Relaxed surfaces of La2B9Al2 (I4/mmm)

Miller indices refer to the conventional cell with roughly a = 4.2 Å, c = 35.9 Å. A slab's termination, or an adsorbate's site, needn't be the most stable one. Unless it was free, the lattice is the bulk crystal's, which may come from another functional.

A (001) slab with Al8La2 beyond the crystal's formula (Al16B36La10), relaxed in r2SCAN:
62
Lattice="4.1827 0 0 0 8.3654 0 0 0 39.8066" pbc="T T F"
La 0 0 8.305
Al 2.091 2.256 9.003
Al 2.091 6.109 9.003
Al 2.091 0 10.758
Al 0 2.119 10.758
Al 2.091 4.183 10.839
Al 0 6.247 10.758
Al 0 0 12.335
Al 0 4.183 12.377
La 2.091 2.092 13.818
La 2.091 6.274 13.818
B 0 0 14.48
B 0 4.183 14.492
B 1.253 0 15.744
B 2.929 0 15.744
B 0 1.254 15.744
B 0 2.929 15.75
B 0 5.436 15.75
B 0 7.111 15.744
B 1.255 4.183 15.751
B 2.928 4.183 15.751
B 0 0 16.995
B 0 4.183 16.999
La 2.091 2.087 17.796
La 2.091 6.278 17.796
B 0 0 18.658
B 0 4.183 18.66
B 1.253 0 19.903
B 2.93 0 19.903
B 0 1.252 19.903
B 0 2.93 19.903
B 1.252 4.183 19.903
B 2.93 4.183 19.903
B 0 5.435 19.903
B 0 7.113 19.903
B 0 0 21.148
B 0 4.183 21.146
La 2.091 2.087 22.011
La 2.091 6.278 22.011
B 0 0 22.812
B 0 4.183 22.808
B 1.253 0 24.063
B 2.929 0 24.063
B 0 1.254 24.062
B 0 2.929 24.057
B 1.255 4.183 24.056
B 2.928 4.183 24.056
B 0 5.436 24.057
B 0 7.111 24.062
B 0 0 25.327
B 0 4.183 25.314
La 2.091 2.092 25.989
La 2.091 6.274 25.989
Al 0 4.183 27.429
Al 0 0 27.472
Al 2.091 0 29.048
Al 0 2.119 29.048
Al 2.091 4.183 28.968
Al 0 6.247 29.048
Al 2.091 2.256 30.804
Al 2.091 6.109 30.804
La 0 0 31.501

A (001) slab with Al6 beyond the crystal's formula (Al14B36La8), relaxed in r2SCAN:
58
Lattice="5.9152 0 0 0 5.9152 0 0 0 36.9004" pbc="T T F"
Al 0 0 7.949
Al 1.571 1.571 9.312
Al 4.344 1.571 9.312
Al 1.571 4.344 9.312
Al 4.344 4.344 9.312
Al 2.958 0 10.901
Al 0 2.958 10.901
La 0 0 12.303
La 2.958 2.958 12.406
B 2.958 0 13.029
B 0 2.958 13.029
B 2.072 0.887 14.294
B 3.843 0.887 14.294
B 0.887 2.072 14.294
B 5.028 2.072 14.294
B 0.887 3.843 14.294
B 5.028 3.843 14.294
B 2.072 5.028 14.294
B 3.843 5.028 14.294
B 2.958 0 15.542
B 0 2.958 15.542
La 2.958 2.958 16.342
La 0 0 16.361
B 2.958 0 17.206
B 0 2.958 17.206
B 2.071 0.884 18.45
B 3.845 0.884 18.45
B 0.884 2.071 18.45
B 5.031 2.071 18.45
B 0.884 3.845 18.45
B 5.031 3.845 18.45
B 2.071 5.031 18.45
B 3.845 5.031 18.45
B 2.958 0 19.694
B 0 2.958 19.694
La 0 0 20.539
La 2.958 2.958 20.558
B 2.958 0 21.358
B 0 2.958 21.358
B 2.072 0.887 22.607
B 3.843 0.887 22.607
B 0.887 2.072 22.607
B 5.028 2.072 22.607
B 0.887 3.843 22.607
B 5.028 3.843 22.607
B 2.072 5.028 22.607
B 3.843 5.028 22.607
B 2.958 0 23.871
B 0 2.958 23.871
La 2.958 2.958 24.494
La 0 0 24.597
Al 2.958 0 26
Al 0 2.958 26
Al 1.571 1.571 27.589
Al 4.344 1.571 27.589
Al 1.571 4.344 27.589
Al 4.344 4.344 27.589
Al 0 0 28.951

A (001) slab with Al4La2 beyond the crystal's formula (Al8B18La6), relaxed in r2SCAN:
32
Lattice="4.1827 0 0 0 4.1827 0 0 0 39.8066" pbc="T T F"
La 0 0 8.298
Al 2.091 2.091 9.092
Al 2.091 0 10.814
Al 0 2.091 10.814
Al 0 0 12.358
La 2.091 2.091 13.808
B 0 0 14.488
B 1.254 0 15.748
B 2.929 0 15.748
B 0 1.254 15.748
B 0 2.929 15.748
B 0 0 16.997
La 2.091 2.091 17.802
B 0 0 18.66
B 1.253 0 19.903
B 2.93 0 19.903
B 0 1.253 19.903
B 0 2.93 19.903
B 0 0 21.147
La 2.091 2.091 22.005
B 0 0 22.81
B 1.254 0 24.058
B 2.929 0 24.058
B 0 1.254 24.058
B 0 2.929 24.058
B 0 0 25.318
La 2.091 2.091 25.999
Al 0 0 27.448
Al 2.091 0 28.992
Al 0 2.091 28.992
Al 2.091 2.091 30.715
La 0 0 31.508

A (001) slab with B25La6 beyond the crystal's formula (Al10B70La16), relaxed in r2SCAN:
96
Lattice="4.1827 0 0 0 8.3654 0 0 0 48.8381" pbc="T T F"
Al 0 0.002 9.275
La 2.091 2.266 9.39
La 2.091 6.105 9.39
B 0 4.186 9.913
B 0 1.265 11.14
B 0 7.105 11.14
B 1.265 0.002 11.161
B 2.918 0.002 11.161
B 0 2.933 11.218
B 1.25 4.185 11.225
B 2.933 4.185 11.225
B 0 5.437 11.219
B 0 0.003 12.38
B 0 4.185 12.466
La 2.091 2.066 13.193
La 2.091 6.305 13.193
B 0 0.002 14.063
B 0 4.185 14.113
B 1.252 0.002 15.32
B 2.931 0.002 15.32
B 0 1.253 15.323
B 0 2.933 15.345
B 1.252 4.185 15.347
B 2.931 4.185 15.347
B 0 5.437 15.345
B 0 7.117 15.323
B 0 0.002 16.565
B 0 4.185 16.589
La 2.091 2.092 17.45
La 2.091 6.278 17.45
B 0 0.002 18.231
B 0 4.185 18.248
B 1.255 0.002 19.484
B 2.928 0.002 19.484
B 0 1.256 19.485
B 0 2.93 19.492
B 1.255 4.184 19.495
B 2.928 4.184 19.495
B 0 5.439 19.492
B 0 7.113 19.485
B 0 0.002 20.746
B 0 4.184 20.755
La 2.091 2.091 21.396
La 2.091 6.278 21.397
Al 0 0.001 22.858
Al 0 4.186 22.866
Al 0 2.09 24.416
Al 2.091 4.184 24.422
Al 0 6.278 24.421
Al 2.091 8.362 24.417
Al 2.091 2.088 25.972
Al 2.091 6.273 25.98
La 0 4.183 27.442
La 0 8.362 27.441
B 2.091 2.09 28.083
B 2.091 6.272 28.092
B 2.091 0.835 29.346
B 0.837 2.09 29.343
B 3.346 2.09 29.343
B 2.091 3.344 29.346
B 2.091 5.018 29.353
B 0.837 6.272 29.355
B 3.346 6.272 29.355
B 2.091 7.527 29.353
B 2.091 2.09 30.59
B 2.091 6.272 30.607
La 0 4.182 31.388
La 0 8.362 31.388
B 2.091 2.089 32.249
B 2.091 6.272 32.273
B 2.091 0.837 33.493
B 0.839 2.089 33.491
B 3.343 2.089 33.491
B 2.091 3.341 33.493
B 2.091 5.021 33.515
B 0.84 6.272 33.518
B 3.343 6.272 33.518
B 2.091 7.523 33.515
B 2.091 2.089 34.725
B 2.091 6.272 34.775
La 0 4.208 35.645
La 0 8.335 35.645
B 2.091 2.089 36.372
B 2.091 6.271 36.458
B 2.091 0.837 37.62
B 0.841 2.089 37.613
B 3.341 2.089 37.613
B 2.091 3.341 37.62
B 2.091 5.009 37.698
B 0.827 6.272 37.677
B 3.356 6.272 37.677
B 2.091 7.534 37.698
B 2.091 2.088 38.925
La 0 0.169 39.448
La 0 4.008 39.448
Al 2.091 6.272 39.563

A (001) slab with B18La4 beyond the crystal's formula (Al4B36La8), relaxed in r2SCAN:
48
Lattice="4.1827 0 0 0 4.1827 0 0 0 45.9318" pbc="T T F"
La 0 0 7.959
B 2.091 2.091 8.409
B 2.091 0.839 9.719
B 0.839 2.091 9.719
B 3.343 2.091 9.719
B 2.091 3.343 9.719
B 2.091 2.091 10.98
La 0 0 11.751
B 2.091 2.091 12.643
B 2.091 0.839 13.888
B 0.839 2.091 13.888
B 3.343 2.091 13.888
B 2.091 3.343 13.888
B 2.091 2.091 15.131
La 0 0 16.006
B 2.091 2.091 16.794
B 2.091 0.836 18.042
B 0.836 2.091 18.042
B 3.346 2.091 18.042
B 2.091 3.346 18.042
B 2.091 2.091 19.303
La 0 0 19.954
Al 2.091 2.091 21.413
Al 2.091 0 22.966
Al 0 2.091 22.966
Al 0 0 24.519
La 2.091 2.091 25.978
B 0 0 26.629
B 1.255 0 27.889
B 2.928 0 27.889
B 0 1.255 27.889
B 0 2.928 27.889
B 0 0 29.138
La 2.091 2.091 29.926
B 0 0 30.801
B 1.252 0 32.044
B 2.931 0 32.044
B 0 1.252 32.044
B 0 2.931 32.044
B 0 0 33.289
La 2.091 2.091 34.181
B 0 0 34.952
B 1.252 0 36.213
B 2.931 0 36.213
B 0 1.252 36.213
B 0 2.931 36.213
B 0 0 37.522
La 2.091 2.091 37.973
